Relaxed surfaces of B3N3MgSe (P-3)

Miller indices refer to the conventional cell with roughly a = 4.3 Å, c = 27.1 Å. A slab's termination, or an adsorbate's site, needn't be the most stable one. Unless it was free, the lattice is the bulk crystal's, which may come from another functional.

A (0001) slab (12 B, 4 Mg, 12 N and 4 Se atoms), relaxed in r2SCAN:
32
Lattice="4.3354 0 0 -2.1677 3.7546 0 0 0 37.9713" pbc="T T F"
B 1.445 0 7.186
N 2.89 0 7.184
B -0.723 1.252 7.186
N 0.723 1.252 7.184
N -1.445 2.503 7.184
B 1.445 2.503 7.186
N 1.445 0.001 10.635
B 0.722 1.252 10.634
N 3.612 1.251 10.635
B -1.445 2.503 10.634
N 1.446 2.503 10.635
B 0.723 3.754 10.634
Se 0 2.503 14.334
Mg 2.168 1.252 14.802
Mg 0 2.503 17.057
Se 2.168 1.252 17.483
Se 0 2.503 20.488
Mg 2.168 1.252 20.914
Mg 0 2.503 23.169
Se 2.168 1.252 23.637
B 1.445 0 27.337
N 0.722 1.252 27.336
B 3.612 1.251 27.337
N -1.445 2.503 27.336
B 1.445 2.503 27.337
N 0.723 3.754 27.336
N 1.445 0 30.787
B 2.89 0 30.786
N -0.723 1.252 30.787
B 0.723 1.252 30.786
B -1.445 2.503 30.786
N 1.445 2.503 30.787

A (0001) slab (12 B, 4 Mg, 12 N and 4 Se atoms), relaxed in r2SCAN:
32
Lattice="4.3354 0 0 -2.1677 3.7546 0 0 0 38.3825" pbc="T T F"
Se 0 2.503 7.127
Mg 2.168 1.252 7.647
Mg 0 2.503 9.813
Se 2.168 1.252 10.331
B 1.445 0 14.033
N 0.722 1.252 14.032
B 3.612 1.251 14.033
N -1.445 2.503 14.032
B 1.445 2.503 14.033
N 0.723 3.754 14.032
N 1.445 0 17.472
B 2.89 0 17.472
N -0.723 1.252 17.472
B 0.723 1.252 17.472
B -1.445 2.503 17.472
N 1.445 2.503 17.472
B 1.445 0 20.911
N 2.89 0 20.911
B -0.723 1.252 20.911
N 0.723 1.252 20.911
N -1.445 2.503 20.911
B 1.445 2.503 20.911
B 0.722 1.252 24.35
B -1.445 2.503 24.35
B 0.723 3.754 24.35
N 1.445 0.001 24.35
N 3.612 1.251 24.35
N 1.446 2.503 24.35
Se 0 2.503 28.051
Mg 2.168 1.252 28.569
Mg 0 2.503 30.735
Se 2.168 1.252 31.256
